Relaxed structures: P4/nmm SnO(001) on Fd-3m Si(100)

1 cell of SnO(001) on 1 of Si(100), with [010] along [011]; the film is strained by +1.1% and +1.1% in the plane and −0.1% along its normal. The learned potential PET-MAD placed the film on the substrate, for up to three pairs of terminations. DFT then relaxed up to 6 Å on each side of the interface, with the rest of the substrate held and the rest of the film rigid, and the same atoms of each slab alone.

The interface (2 H, 10 O, 17 Si and 10 Sn atoms), relaxed in r2SCAN+rVV10:
39
Lattice="3.8403 0 0 0 3.8403 0 0 0 60.48" pbc="T T F"
H 1.923 1.659 7.076
H 1.915 3.691 8.226
Si 1.92 2.223 8.45
Si 3.839 1.895 9.741
Si 0 3.818 11.097
Si 1.92 0.002 12.453
Si 1.92 1.92 13.808
Si 0 1.92 15.166
Si 0 0 16.523
Si 1.92 0 17.881
Si 1.92 1.92 19.239
Si 0 1.92 20.597
Si 0 0 21.954
Si 1.92 0 23.312
Si 1.92 1.92 24.67
Si 0.002 1.92 26.038
Si 0.004 0 27.404
Si 1.928 0.001 28.776
Si 1.822 1.921 30.118
Sn 3.728 1.92 31.844
O 3.551 0 32.844
O 1.523 1.918 33.243
Sn 1.661 3.839 34.19
Sn 3.598 1.917 36.72
O 1.678 1.918 37.859
O 3.598 3.836 37.859
Sn 1.678 3.838 38.998
Sn 3.598 1.917 41.486
O 1.678 1.918 42.625
O 3.598 3.836 42.625
Sn 1.678 3.838 43.764
Sn 3.598 1.917 46.252
O 1.678 1.918 47.391
O 3.598 3.836 47.391
Sn 1.678 3.838 48.53
Sn 3.594 1.921 51.111
O 3.593 0.001 52.253
O 1.673 1.922 52.253
Sn 1.674 0.001 53.399

The strained slab of P4/nmm SnO(001) alone (10 O and 10 Sn atoms), relaxed in r2SCAN+rVV10:
20
Lattice="3.8403 0 0 0 3.8403 0 0 0 34.56" pbc="T T F"
Sn 3.69 1.914 6.514
O 1.767 1.914 7.66
O 3.687 3.834 7.66
Sn 1.769 3.835 8.801
Sn 3.693 1.914 11.366
O 1.773 1.915 12.506
O 3.693 3.833 12.505
Sn 1.773 3.834 13.645
Sn 3.693 1.914 16.132
O 1.773 1.915 17.272
O 3.693 3.833 17.271
Sn 1.773 3.834 18.411
Sn 3.693 1.914 20.898
O 1.773 1.915 22.038
O 3.693 3.833 22.037
Sn 1.773 3.834 23.177
Sn 3.689 1.918 25.758
O 1.768 1.918 26.899
O 3.688 3.838 26.899
Sn 1.769 3.838 28.046
